Relaxed structures from a DFT study of these cases:
- the reaction Ga* + N2H4(g) → Ga(N2H4)* at a top Ga atom (originally bonded to 3 F and 2 O) on fluorinated β-Ga2O3(010), with 11.6 F per nm²
- the reaction Ga(N2H4)* + 3 F* → Ga vacancy + GaF3(N2H4)(g) at a top Ga atom (originally bonded to 3 F and 2 O) on fluorinated β-Ga2O3(010), with 11.6 F per nm²
- the reaction Ga* + 3 F* → Ga vacancy + GaF3(g) at a top Ga atom (originally bonded to 3 F and 2 O) on fluorinated β-Ga2O3(010), with 11.6 F per nm²
- the reaction Ga* + 3 F* + N2H4(g) → Ga vacancy + GaF3(N2H4)(g) at a top Ga atom (originally bonded to 3 F and 2 O) on fluorinated β-Ga2O3(010), with 11.6 F per nm²
- the vacancy left by removing a top Ga atom (originally bonded to 3 F and 2 O) and 3 F on fluorinated β-Ga2O3(010), with 11.6 F per nm²
- a top Ga atom (originally bonded to 3 F and 2 O) carrying 1 N2H4 on fluorinated β-Ga2O3(010), with 11.6 F per nm²

They can include metastable forms and reference structures, such as a clean host or a free molecule. Learned potentials proposed many of the starting structures, and made any amorphous part.

A slab (32 F, 48 Ga, 4 H, 2 N and 56 O atoms), relaxed in r2SCAN+rVV10 with the first 48 atoms held:
142
Lattice="11.595 0 0 -2.9132 11.8541 0 0 0 30" pbc="T T F"
F 0.421 1.846 6.002
F 6.207 1.847 6.006
F 2.45 10.017 6.001
F 8.243 10.016 6
F 1.438 5.93 6.186
F 7.235 5.929 6.186
F 4.337 5.929 6.371
F 10.134 5.93 6.371
Ga 0.072 5.023 7.224
Ga 5.868 5.022 7.224
Ga 2.802 6.839 7.224
Ga 8.6 6.838 7.224
F 1.545 0.019 7.572
F 7.342 0.02 7.572
Ga 1.18 1.976 7.566
Ga 6.975 1.976 7.567
O 1.456 3.825 7.609
F 4.438 3.794 7.647
O 7.253 3.825 7.608
F 10.237 3.793 7.646
O 1.418 8.035 7.608
O 7.216 8.034 7.609
F -1.565 8.067 7.646
F 4.232 8.066 7.645
Ga 1.692 9.885 7.566
Ga 7.489 9.884 7.566
F 1.327 11.842 7.574
F 7.126 11.844 7.573
O 0.003 5.939 8.832
O 2.871 5.923 8.832
O 5.801 5.938 8.832
O 8.669 5.922 8.832
O 2.711 2.022 8.922
O 8.508 2.022 8.923
Ga 2.882 4.02 8.894
Ga 8.68 4.019 8.893
Ga -0.009 7.841 8.893
Ga 5.79 7.84 8.894
O 0.161 9.838 8.921
O 5.959 9.839 8.92
Ga 4.268 1.071 9.055
Ga 10.066 1.071 9.054
O 0.104 1.823 9.086
O 5.9 1.823 9.087
O 2.77 10.037 9.085
O 8.567 10.038 9.085
Ga -1.396 10.79 9.053
Ga 4.402 10.79 9.053
Ga -0.036 4.849 10.319
Ga 5.764 4.844 10.316
Ga 2.908 7.015 10.319
Ga 8.714 7.012 10.32
O 4.157 3.968 10.374
O 9.956 3.966 10.373
O -1.281 7.902 10.374
O 4.515 7.892 10.376
O 1.54 3.85 10.467
O 7.332 3.839 10.471
O 1.342 8.026 10.472
O 7.135 8.005 10.465
O 4.263 0.08 10.614
O 10.065 0.053 10.582
Ga 7.132 1.848 10.567
Ga 1.347 1.858 10.557
Ga 1.532 10.021 10.571
Ga 7.329 9.997 10.556
O -1.394 11.803 10.581
O 4.413 11.793 10.589
O 0.06 5.89 11.845
Ga 2.982 4.08 11.885
Ga 8.78 4.065 11.889
O 5.86 5.857 11.861
O 2.816 5.997 11.864
O 8.61 5.979 11.853
Ga -0.101 7.808 11.893
Ga 5.695 7.772 11.887
O 2.79 2.084 11.997
O 8.591 2.077 11.98
O 0.09 9.796 11.992
O 5.887 9.764 11.983
Ga 10.16 1.074 12.12
O 5.974 1.935 12.097
O 0.162 1.972 12.067
O 2.687 9.947 12.099
O 8.51 9.88 12.067
Ga -1.489 10.778 12.118
Ga 4.319 10.776 12.137
Ga 4.359 1.07 12.195
O 4.216 4.102 13.378
O 10.019 4.119 13.369
Ga 5.858 4.836 13.386
Ga 0.042 4.895 13.379
Ga 2.815 7.027 13.387
Ga 8.625 6.981 13.389
O -1.343 7.74 13.367
O 4.463 7.737 13.369
Ga 1.424 1.92 13.542
O 1.599 3.949 13.491
O 7.419 3.898 13.525
O 7.064 7.922 13.513
O 1.256 7.959 13.523
Ga 7.241 9.933 13.543
O 1.455 0.013 13.602
Ga 7.257 1.876 13.568
Ga 1.448 9.993 13.612
O 4.399 11.832 13.638
O 7.237 11.838 13.605
O 4.333 0.059 13.765
F 5.743 2.118 14.811
O 8.679 2.095 14.844
F -0.117 2.169 14.8
Ga 3.074 4.004 14.849
F 3.002 9.692 14.766
F 8.782 9.69 14.798
O 0.001 9.754 14.843
O 2.771 2.166 14.865
Ga 8.934 3.946 14.877
F 0.09 5.94 14.884
F 2.781 5.943 14.88
F 5.891 5.903 14.882
F 8.586 5.914 14.877
Ga -0.26 7.91 14.879
Ga 5.557 7.866 14.876
O 5.863 9.706 14.86
Ga 10.087 0.909 15.212
Ga -1.412 10.932 15.202
Ga 4.519 10.898 15.252
Ga 4.181 1.048 15.364
F -0.002 0.004 16.057
F 3.27 11.684 16.281
F -0.21 11.833 16.308
F 5.955 11.829 16.284
F 3.802 4.111 16.46
F 9.567 4.089 16.498
F 4.82 7.728 16.454
F -0.983 7.763 16.461
N 4.502 1.563 17.265
H 6.467 1.793 17.253
H 5.611 3.191 17.287
H 3.714 2.16 17.518
N 5.688 2.266 17.702
H 4.431 0.722 17.833

A slab (32 F, 48 Ga, 4 H, 2 N and 56 O atoms), relaxed in r2SCAN+rVV10 with the first 48 atoms held:
142
Lattice="11.595 0 0 -2.9132 11.8541 0 0 0 30" pbc="T T F"
F 0.421 1.846 6.002
F 6.207 1.847 6.006
F 2.45 10.017 6.001
F 8.243 10.016 6
F 1.438 5.93 6.186
F 7.235 5.929 6.186
F 4.337 5.929 6.371
F 10.134 5.93 6.371
Ga 0.072 5.023 7.224
Ga 5.868 5.022 7.224
Ga 2.802 6.839 7.224
Ga 8.6 6.838 7.224
F 1.545 0.019 7.572
F 7.342 0.02 7.572
Ga 1.18 1.976 7.566
Ga 6.975 1.976 7.567
O 1.456 3.825 7.609
F 4.438 3.794 7.647
O 7.253 3.825 7.608
F 10.237 3.793 7.646
O 1.418 8.035 7.608
O 7.216 8.034 7.609
F -1.565 8.067 7.646
F 4.232 8.066 7.645
Ga 1.692 9.885 7.566
Ga 7.489 9.884 7.566
F 1.327 11.842 7.574
F 7.126 11.844 7.573
O 0.003 5.939 8.832
O 2.871 5.923 8.832
O 5.801 5.938 8.832
O 8.669 5.922 8.832
O 2.711 2.022 8.922
O 8.508 2.022 8.923
Ga 2.882 4.02 8.894
Ga 8.68 4.019 8.893
Ga -0.009 7.841 8.893
Ga 5.79 7.84 8.894
O 0.161 9.838 8.921
O 5.959 9.839 8.92
Ga 4.268 1.071 9.055
Ga 10.066 1.071 9.054
O 0.104 1.823 9.086
O 5.9 1.823 9.087
O 2.77 10.037 9.085
O 8.567 10.038 9.085
Ga -1.396 10.79 9.053
Ga 4.402 10.79 9.053
Ga -0.036 4.849 10.32
Ga 5.765 4.846 10.32
Ga 2.907 7.017 10.317
Ga 8.714 7.011 10.321
O 4.156 3.972 10.379
O 9.955 3.968 10.375
O -1.282 7.902 10.374
O 4.516 7.891 10.375
O 7.333 3.842 10.47
O 1.54 3.851 10.469
O 1.34 8.025 10.471
O 7.134 8.003 10.465
O 4.263 0.079 10.614
O 10.066 0.054 10.583
Ga 1.347 1.861 10.558
Ga 7.133 1.851 10.563
Ga 1.529 10.02 10.568
Ga 7.329 9.997 10.556
O -1.394 11.804 10.581
O 4.414 11.794 10.586
O 0.055 5.89 11.848
Ga 2.984 4.084 11.892
Ga 8.777 4.069 11.891
O 5.856 5.853 11.871
O 2.812 5.999 11.86
O 8.607 5.982 11.855
Ga -0.105 7.807 11.894
Ga 5.697 7.769 11.887
O 2.793 2.089 11.994
O 8.591 2.079 11.977
O 0.087 9.796 11.991
O 5.89 9.763 11.981
Ga 10.161 1.076 12.122
O 5.971 1.943 12.084
O 0.165 1.969 12.069
O 2.689 9.938 12.093
O 8.509 9.879 12.067
Ga -1.492 10.779 12.118
Ga 4.319 10.77 12.127
Ga 4.361 1.071 12.194
O 4.194 4.125 13.412
O 10.006 4.122 13.379
Ga 5.846 4.834 13.401
Ga 0.028 4.897 13.384
Ga 2.815 7.04 13.375
Ga 8.621 6.978 13.394
O -1.347 7.739 13.371
O 4.465 7.746 13.365
Ga 1.432 1.916 13.542
O 1.583 3.947 13.496
O 7.412 3.902 13.525
O 7.064 7.925 13.52
O 1.249 7.964 13.516
Ga 7.242 9.932 13.545
O 1.456 0.012 13.603
Ga 7.258 1.88 13.555
Ga 1.442 9.99 13.603
O 4.397 11.834 13.621
O 7.237 11.837 13.606
O 4.336 0.048 13.754
F 5.736 2.114 14.757
O 8.682 2.091 14.834
F -0.111 2.16 14.803
O 2.8 2.158 14.841
F 3.005 9.678 14.76
F 8.787 9.701 14.801
O 0.003 9.753 14.85
Ga 8.915 3.944 14.889
Ga 3.016 4.016 14.863
F 0.088 5.944 14.887
F 5.882 5.912 14.891
F 8.579 5.915 14.886
F 2.778 5.974 14.868
Ga -0.263 7.909 14.882
Ga 5.551 7.871 14.877
O 5.857 9.714 14.859
Ga 10.083 0.908 15.21
Ga -1.398 10.942 15.206
Ga 4.498 10.9 15.228
Ga 4.216 1.042 15.359
F 0.002 0.004 16.066
F 3.191 11.699 16.213
F -0.161 11.846 16.297
F 5.917 11.836 16.28
F 9.571 4.081 16.502
F 4.827 7.747 16.463
F -0.98 7.766 16.469
F 3.416 4.166 16.581
N 4.512 1.761 17.21
H 3.876 2.57 17.235
H 6.479 1.53 17.346
N 5.821 2.284 17.508
H 4.192 1.056 17.875
H 5.844 2.531 18.492

A slab (32 F, 48 Ga, 4 H, 2 N and 56 O atoms), relaxed in r2SCAN+rVV10 with the first 48 atoms held:
142
Lattice="11.595 0 0 -2.9132 11.8541 0 0 0 30" pbc="T T F"
F 0.421 1.846 6.002
F 6.207 1.847 6.006
F 2.45 10.017 6.001
F 8.243 10.016 6
F 1.438 5.93 6.186
F 7.235 5.929 6.186
F 4.337 5.929 6.371
F 10.134 5.93 6.371
Ga 0.072 5.023 7.224
Ga 5.868 5.022 7.224
Ga 2.802 6.839 7.224
Ga 8.6 6.838 7.224
F 1.545 0.019 7.572
F 7.342 0.02 7.572
Ga 1.18 1.976 7.566
Ga 6.975 1.976 7.567
O 1.456 3.825 7.609
F 4.438 3.794 7.647
O 7.253 3.825 7.608
F 10.237 3.793 7.646
O 1.418 8.035 7.608
O 7.216 8.034 7.609
F -1.565 8.067 7.646
F 4.232 8.066 7.645
Ga 1.692 9.885 7.566
Ga 7.489 9.884 7.566
F 1.327 11.842 7.574
F 7.126 11.844 7.573
O 0.003 5.939 8.832
O 2.871 5.923 8.832
O 5.801 5.938 8.832
O 8.669 5.922 8.832
O 2.711 2.022 8.922
O 8.508 2.022 8.923
Ga 2.882 4.02 8.894
Ga 8.68 4.019 8.893
Ga -0.009 7.841 8.893
Ga 5.79 7.84 8.894
O 0.161 9.838 8.921
O 5.959 9.839 8.92
Ga 4.268 1.071 9.055
Ga 10.066 1.071 9.054
O 0.104 1.823 9.086
O 5.9 1.823 9.087
O 2.77 10.037 9.085
O 8.567 10.038 9.085
Ga -1.396 10.79 9.053
Ga 4.402 10.79 9.053
Ga -0.038 4.847 10.317
Ga 5.764 4.843 10.316
Ga 2.908 7.017 10.317
Ga 8.715 7.012 10.32
O 4.157 3.967 10.374
O 9.954 3.963 10.372
O -1.282 7.904 10.372
O 4.517 7.892 10.376
O 7.329 3.835 10.472
O 1.539 3.851 10.466
O 1.344 8.03 10.473
O 7.135 8.005 10.464
O 4.261 0.083 10.616
O 10.066 0.052 10.58
Ga 7.131 1.844 10.57
Ga 1.347 1.86 10.555
Ga 1.533 10.024 10.572
Ga 7.329 9.996 10.555
O -1.393 11.807 10.579
O 4.413 11.788 10.595
O 0.06 5.895 11.839
O 8.609 5.973 11.849
Ga 2.981 4.084 11.884
Ga 8.776 4.059 11.888
O 5.858 5.854 11.863
O 2.818 6 11.862
Ga -0.102 7.812 11.891
Ga 5.698 7.77 11.887
O 2.789 2.086 12.002
O 8.589 2.072 11.982
O 0.09 9.798 11.991
O 5.89 9.766 11.986
Ga 10.159 1.072 12.118
O 5.978 1.923 12.104
O 0.159 1.975 12.062
O 8.514 9.879 12.063
O 2.685 9.958 12.103
Ga -1.487 10.783 12.115
Ga 4.358 1.07 12.199
Ga 4.322 10.779 12.153
O 4.215 4.098 13.376
O 10.019 4.119 13.363
Ga 5.859 4.828 13.386
Ga 0.038 4.902 13.373
Ga 2.815 7.037 13.381
Ga 8.624 6.971 13.386
O -1.345 7.732 13.365
O 4.463 7.744 13.367
Ga 1.415 1.931 13.535
O 7.419 3.892 13.526
O 1.596 3.96 13.482
O 7.066 7.914 13.503
O 1.254 7.962 13.52
Ga 7.247 9.929 13.539
O 1.462 0.021 13.597
Ga 7.256 1.867 13.582
Ga 1.45 9.997 13.616
O 7.248 11.837 13.602
O 4.405 11.82 13.668
O 4.319 0.067 13.777
F 5.752 2.088 14.818
O 8.689 2.092 14.845
F -0.116 2.18 14.794
Ga 3.069 4.027 14.845
O -0.005 9.747 14.837
F 2.995 9.71 14.766
F 8.784 9.683 14.791
O 2.736 2.196 14.882
Ga 8.943 3.94 14.877
F 0.089 5.941 14.883
F 5.893 5.904 14.878
F 8.585 5.907 14.879
F 2.771 5.955 14.877
Ga -0.263 7.904 14.876
Ga 5.561 7.856 14.873
O 5.888 9.691 14.865
Ga 10.108 0.915 15.207
Ga -1.412 10.927 15.19
Ga 4.559 10.88 15.282
Ga 4.098 1.052 15.369
F 0.044 0.009 16.048
F -0.166 11.82 16.278
F 6.035 11.817 16.29
F 3.875 4.161 16.421
F 4.807 7.732 16.444
F 9.631 4.09 16.476
F -0.984 7.763 16.461
F 3.412 11.554 16.459
H 5.768 1.557 17.088
N 4.754 1.658 17.142
H 4.504 2.656 17.149
H 4.267 0.041 18.189
N 4.198 1.044 18.32
H 4.806 1.286 19.097

A molecule (3 F, 1 Ga, 4 H and 2 N atoms), relaxed in r2SCAN+rVV10:
10
pbc="F F F"
Ga -0.624 0.654 1.089
F -1.434 1.499 -0.223
F -1.572 -0.458 2.036
F 0.599 1.573 1.937
N 0.576 -0.518 -0.072
N 0.024 -0.669 -1.395
H 0.666 -1.442 0.339
H 1.495 -0.078 -0.064
H -0.51 0.176 -1.58
H 0.779 -0.738 -2.066
